Relaxed crystal structures

Li2La3Al9 (Immm), relaxed in r2SCAN:
{"group": "Immm", "cell": {"a": 4.536, "b": 9.773, "c": 13.448}, "sites": [["Li", "4g", 0, 0.3032, 0], ["La", "2b", 0, 0.5, 0.5], ["La", "4j", 0.5, 0, 0.3073], ["Al", "2c", 0.5, 0.5, 0], ["Al", "8l", 0, 0.136, 0.1623], ["Al", "8l", 0, 0.2235, 0.3615]]}

LaAl3Ge3 (R-3), relaxed in r2SCAN:
{"group": "R-3", "cell": {"a": 7.246, "c": 21.744}, "sites": [["La", "6c", 0, 0, 0.1661], ["Al", "18f", 0.0015, 0.3347, 0.6245], ["Ge", "18f", -0.0007, 0.6706, 0.5876]]}

LaAl3Ge3 (P63/mmc), relaxed in r2SCAN:
{"group": "P6_3/mmc", "cell": {"a": 4.225, "c": 20.909}, "sites": [["La", "2a", 0, 0, 0], ["Ge", "4f", "1/3", "2/3", 0.0914], ["Al", "4f", "1/3", "2/3", 0.6283], ["Al", "2c", "1/3", "2/3", 0.25], ["Ge", "2d", "1/3", "2/3", 0.75]]}

LaPrAl (P63/mmc), relaxed in r2SCAN:
{"group": "P6_3/mmc", "cell": {"a": 5.458, "c": 7.048}, "sites": [["Pr", "2a", 0, 0, 0], ["La", "2c", "1/3", "2/3", 0.25], ["Al", "2d", "1/3", "2/3", 0.75]]}

LiLaAl (Pnma), relaxed in r2SCAN:
{"group": "Pnma", "cell": {"a": 8.065, "b": 4.931, "c": 7.317}, "sites": [["La", "4c", -0.0149, 0.25, 0.6833], ["Li", "4c", 0.1523, 0.25, 0.0769], ["Al", "4c", 0.3081, 0.25, 0.3985]]}
